Relaxed structures: I4/mmm Li2CN2(101) on P63/mmc CaIn2P2(0001)

5 cells of Li2CN2(101) on 6 of CaIn2P2(0001), with [1-3-1] along [1-100]; the film is strained by +3.0% and −4.4% in the plane and +1.9% along its normal. The learned potential PET-MAD placed the film on the substrate, for up to three pairs of terminations. DFT then relaxed up to 6 Å on each side of the interface, with the rest of the substrate held and the rest of the film rigid, and the same atoms of each slab alone.

The interface (30 C, 18 Ca, 36 In, 60 Li, 60 N and 36 P atoms), relaxed in r2SCAN+rVV10:
240
Lattice="0 6.9899 0 -12.1068 0 0 0 0 57.6" pbc="T T F"
In -10.089 1.164 6.653
In -6.054 1.164 6.653
In -2.018 1.164 6.653
In -8.072 4.659 6.653
In -4.036 4.659 6.653
In 0 4.659 6.653
P -8.07 2.332 7.909
P -4.035 2.332 7.909
P 0.001 2.332 7.909
P -10.088 5.827 7.909
P -6.053 5.827 7.909
P -2.017 5.827 7.909
Ca -12.105 0.003 9.637
Ca -8.069 0.003 9.637
Ca -4.034 0.003 9.637
Ca -10.087 3.498 9.637
Ca -6.052 3.498 9.637
Ca -2.016 3.498 9.637
P -10.089 1.165 11.454
P -6.053 1.165 11.454
P -2.018 1.165 11.454
P -8.071 4.66 11.454
P -4.036 4.66 11.454
P 0 4.66 11.454
In -8.071 2.33 12.631
In -4.036 2.33 12.631
In 0 2.33 12.631
In -10.089 5.825 12.631
In -6.053 5.825 12.631
In -2.018 5.825 12.631
In -8.071 2.33 15.411
In -4.036 2.33 15.411
In 0 2.33 15.411
In -10.089 5.825 15.411
In -6.053 5.825 15.411
In -2.018 5.825 15.411
P -10.089 1.165 16.587
P -6.053 1.165 16.587
P -2.018 1.165 16.587
P -8.071 4.66 16.587
P -4.036 4.66 16.587
P 0 4.66 16.587
Ca -8.071 0 18.376
Ca -4.036 0 18.376
Ca 0 0 18.376
Ca -10.089 3.495 18.376
Ca -6.053 3.495 18.376
Ca -2.018 3.495 18.376
P -8.071 2.33 20.165
P -4.036 2.33 20.165
P 0 2.33 20.165
P -10.089 5.825 20.165
P -6.053 5.825 20.165
P -2.018 5.825 20.165
In -10.089 1.165 21.342
In -6.053 1.165 21.342
In -2.018 1.165 21.342
In -8.071 4.66 21.342
In -4.036 4.66 21.342
In 0 4.66 21.342
In -10.089 1.165 24.122
In -6.053 1.165 24.122
In -2.018 1.165 24.122
In -8.071 4.66 24.122
In -4.036 4.66 24.122
In 0 4.66 24.122
P -8.071 2.33 25.299
P -4.036 2.33 25.299
P 0 2.33 25.299
P -10.089 5.825 25.299
P -6.053 5.825 25.299
P -2.018 5.825 25.299
Ca -12.075 0.017 27.052
Ca -8.131 0.005 27.105
Ca -10.066 3.502 27.088
Ca -6.136 3.487 27.099
Ca -1.964 3.461 27.061
Ca -4.037 6.986 27.072
P -10.13 1.187 28.643
P -12.09 4.653 28.693
P -6.078 1.208 28.937
P -8.116 4.658 28.868
P -1.972 1.126 29.025
P -4.044 4.704 29.336
In -4.021 2.225 29.933
In -6.259 5.89 29.948
In -1.787 5.75 29.96
In -11.935 2.429 30.186
In -10.207 5.984 30.221
In -8.372 2.311 30.299
Li -6.233 1.532 32.048
Li -3.509 4.445 32.063
N -4.138 2.418 32.215
N -6.494 6.375 32.205
N -1.675 5.53 32.268
Li -0.768 0.548 32.352
Li -8.514 5.61 32.456
Li -10.639 2.928 32.62
C -3.24 1.888 32.897
C -5.574 5.87 32.866
C -0.843 4.893 32.958
N -8.974 3.818 33.315
N -11.35 1.181 33.379
C -7.987 3.14 33.506
N -4.664 5.377 33.517
C -10.374 0.496 33.607
N -2.375 1.393 33.594
N -6.978 2.443 33.69
N -0.085 4.304 33.7
N -9.394 6.777 33.845
Li -5.255 3.371 33.933
Li -2.858 6.366 33.877
Li -7.657 0.608 34.105
Li -0.572 2.317 34.13
Li -10.233 4.98 34.178
Li -2.198 1.201 35.713
Li -4.589 5.368 35.654
Li -6.988 2.554 35.751
Li -11.932 4.045 35.785
Li -9.403 6.744 35.848
N -2.766 6.245 35.924
N -5.155 3.438 36.006
N -0.397 2.097 36.124
N -7.588 0.619 36.172
N -10.109 4.799 36.195
C -1.88 5.639 36.528
C -11.572 1.457 36.606
C -4.258 2.809 36.562
C -9.144 4.189 36.641
C -6.65 6.977 36.641
N -10.647 0.819 37.098
N -3.36 2.177 37.11
N -8.175 3.584 37.092
N -0.999 5.036 37.129
N -5.708 6.337 37.1
Li -3.939 0.232 37.455
Li -8.782 1.63 37.455
Li -1.518 3.028 37.455
Li -6.36 4.426 37.455
Li -11.203 5.824 37.455
Li -10.509 0.67 39.152
Li -3.245 2.068 39.152
Li -8.088 3.466 39.152
Li -0.824 4.864 39.152
Li -5.667 6.262 39.152
N -3.794 0.152 39.487
N -8.637 1.55 39.487
N -1.373 2.948 39.487
N -6.215 4.346 39.487
N -11.058 5.744 39.487
C -7.763 0.863 40.012
C -0.499 2.261 40.012
C -5.342 3.659 40.012
C -10.185 5.057 40.012
C -2.921 6.455 40.012
N -6.891 0.177 40.538
N -11.734 1.575 40.538
N -4.47 2.973 40.538
N -9.312 4.371 40.538
N -2.048 5.769 40.538
Li -5.013 1.059 40.873
Li -9.856 2.457 40.873
Li -2.592 3.855 40.873
Li -7.434 5.253 40.873
Li -0.17 6.651 40.873
Li -6.741 0.099 42.57
Li -11.584 1.497 42.57
Li -4.319 2.895 42.57
Li -9.162 4.293 42.57
Li -1.898 5.691 42.57
N -4.868 0.979 42.905
N -9.711 2.377 42.905
N -2.447 3.774 42.905
N -7.289 5.172 42.905
N -0.025 6.57 42.905
C -3.995 0.292 43.43
C -8.838 1.69 43.43
C -1.573 3.088 43.43
C -6.416 4.486 43.43
C -11.259 5.884 43.43
N -7.965 1.004 43.956
N -0.701 2.402 43.956
N -5.544 3.8 43.956
N -10.386 5.198 43.956
N -3.122 6.596 43.956
Li -1.244 0.488 44.291
Li -6.087 1.886 44.291
Li -10.93 3.284 44.291
Li -3.666 4.682 44.291
Li -8.509 6.08 44.291
Li -7.815 0.926 45.989
Li -0.551 2.324 45.989
Li -5.394 3.722 45.989
Li -10.236 5.12 45.989
Li -2.972 6.518 45.989
N -1.099 0.407 46.324
N -5.942 1.805 46.324
N -10.785 3.203 46.324
N -3.521 4.601 46.324
N -8.364 5.999 46.324
C -5.032 1.162 46.834
C -9.875 2.56 46.834
C -2.611 3.958 46.834
C -7.454 5.356 46.834
C -0.19 6.754 46.834
N -4.121 0.524 47.343
N -8.963 1.922 47.343
N -1.699 3.32 47.343
N -6.542 4.718 47.343
N -11.385 6.116 47.343
Li -2.284 1.37 47.694
Li -7.127 2.768 47.694
Li -11.97 4.166 47.694
Li -4.706 5.564 47.694
Li -9.549 6.962 47.694
Li -3.973 0.397 49.378
Li -8.816 1.795 49.378
Li -1.552 3.193 49.378
Li -6.395 4.591 49.378
Li -11.238 5.989 49.378
N -2.167 1.266 49.735
N -7.01 2.664 49.735
N -11.852 4.062 49.735
N -4.588 5.46 49.735
N -9.431 6.858 49.735
C -1.232 0.631 50.224
C -6.075 2.029 50.224
C -10.918 3.427 50.224
C -3.654 4.825 50.224
C -8.496 6.223 50.224
N -0.306 0.003 50.712
N -5.149 1.401 50.712
N -9.991 2.799 50.712
N -2.727 4.197 50.712
N -7.57 5.595 50.712
Li -10.671 0.927 50.952
Li -3.407 2.325 50.952
Li -8.25 3.723 50.952
Li -0.986 5.121 50.952
Li -5.829 6.519 50.952

The strained slab of I4/mmm Li2CN2(101) alone (30 C, 60 Li and 60 N atoms), relaxed in r2SCAN+rVV10:
150
Lattice="0 6.9899 0 -12.1068 0 0 0 0 32" pbc="T T F"
Li -1.112 0.266 6.771
Li -5.954 1.663 6.771
Li -10.797 3.062 6.771
Li -3.533 4.46 6.771
Li -8.376 5.857 6.771
N -11.479 1.191 7.011
N -4.215 2.589 7.011
N -9.058 3.987 7.011
N -1.793 5.385 7.011
N -6.636 6.783 7.011
C -10.548 0.557 7.49
C -3.284 1.955 7.49
C -8.127 3.353 7.49
C -0.863 4.751 7.49
C -5.705 6.149 7.49
N -2.346 1.321 7.976
N -7.189 2.719 7.976
N -12.032 4.117 7.976
N -4.767 5.515 7.976
N -9.61 6.913 7.976
Li -7.804 0.79 8.34
Li -0.54 2.188 8.34
Li -5.383 3.586 8.34
Li -10.226 4.984 8.34
Li -2.962 6.382 8.34
Li -2.224 1.214 10.026
Li -7.066 2.612 10.027
Li -11.909 4.01 10.026
Li -4.645 5.408 10.027
Li -9.488 6.806 10.026
N -7.656 0.659 10.368
N -0.392 2.057 10.368
N -5.235 3.455 10.368
N -10.078 4.853 10.368
N -2.814 6.251 10.368
C -6.733 0.035 10.882
C -11.575 1.433 10.882
C -4.311 2.831 10.882
C -9.154 4.229 10.882
C -1.89 5.627 10.882
N -10.652 0.809 11.395
N -3.388 2.207 11.395
N -8.231 3.605 11.395
N -0.967 5.003 11.395
N -5.809 6.401 11.395
Li -3.971 0.244 11.735
Li -8.814 1.642 11.735
Li -1.55 3.04 11.735
Li -6.393 4.438 11.735
Li -11.235 5.836 11.735
Li -10.541 0.682 13.432
Li -3.277 2.08 13.432
Li -8.12 3.478 13.432
Li -0.856 4.876 13.432
Li -5.699 6.274 13.432
N -3.826 0.163 13.767
N -8.669 1.561 13.767
N -1.405 2.959 13.767
N -6.247 4.357 13.767
N -11.09 5.755 13.767
C -7.795 0.875 14.292
C -0.531 2.273 14.292
C -5.374 3.671 14.292
C -10.217 5.069 14.292
C -2.953 6.467 14.292
N -6.923 0.189 14.818
N -11.766 1.587 14.818
N -4.502 2.985 14.818
N -9.345 4.383 14.818
N -2.08 5.781 14.818
Li -5.045 1.071 15.153
Li -9.888 2.469 15.153
Li -2.624 3.867 15.153
Li -7.467 5.265 15.153
Li -0.203 6.663 15.153
Li -6.773 0.111 16.851
Li -11.616 1.509 16.851
Li -4.351 2.907 16.851
Li -9.194 4.305 16.851
Li -1.93 5.703 16.851
N -4.9 0.99 17.186
N -9.743 2.388 17.186
N -2.479 3.786 17.186
N -7.322 5.184 17.186
N -0.058 6.582 17.186
C -4.027 0.304 17.71
C -8.87 1.702 17.71
C -1.605 3.099 17.71
C -6.448 4.497 17.71
C -11.291 5.896 17.71
N -7.997 1.016 18.236
N -0.733 2.414 18.236
N -5.576 3.812 18.236
N -10.419 5.21 18.236
N -3.155 6.608 18.236
Li -1.277 0.5 18.572
Li -6.119 1.898 18.572
Li -10.962 3.296 18.572
Li -3.698 4.694 18.572
Li -8.541 6.092 18.572
Li -7.847 0.938 20.269
Li -0.583 2.336 20.269
Li -5.426 3.734 20.269
Li -10.268 5.131 20.269
Li -3.004 6.529 20.269
N -1.132 0.419 20.604
N -5.974 1.817 20.604
N -10.817 3.215 20.604
N -3.553 4.613 20.604
N -8.396 6.011 20.604
C -5.064 1.174 21.114
C -9.907 2.572 21.114
C -2.643 3.97 21.114
C -7.486 5.368 21.114
C -0.222 6.766 21.114
N -4.153 0.535 21.623
N -8.995 1.933 21.623
N -1.731 3.331 21.623
N -6.574 4.729 21.623
N -11.417 6.127 21.623
Li -2.317 1.382 21.974
Li -7.159 2.78 21.974
Li -12.002 4.178 21.974
Li -4.738 5.576 21.974
Li -9.581 6.974 21.974
Li -4.005 0.409 23.658
Li -8.848 1.807 23.658
Li -1.584 3.205 23.658
Li -6.427 4.603 23.658
Li -11.27 6.001 23.658
N -2.199 1.278 24.015
N -7.042 2.676 24.015
N -11.884 4.074 24.015
N -4.62 5.472 24.015
N -9.463 6.87 24.015
C -1.264 0.643 24.504
C -6.107 2.041 24.504
C -10.95 3.439 24.504
C -3.686 4.837 24.504
C -8.528 6.235 24.504
N -0.338 0.014 24.992
N -5.181 1.412 24.992
N -10.023 2.81 24.992
N -2.759 4.208 24.992
N -7.602 5.606 24.992
Li -10.704 0.939 25.232
Li -3.439 2.337 25.232
Li -8.282 3.735 25.232
Li -1.018 5.133 25.232
Li -5.861 6.531 25.232
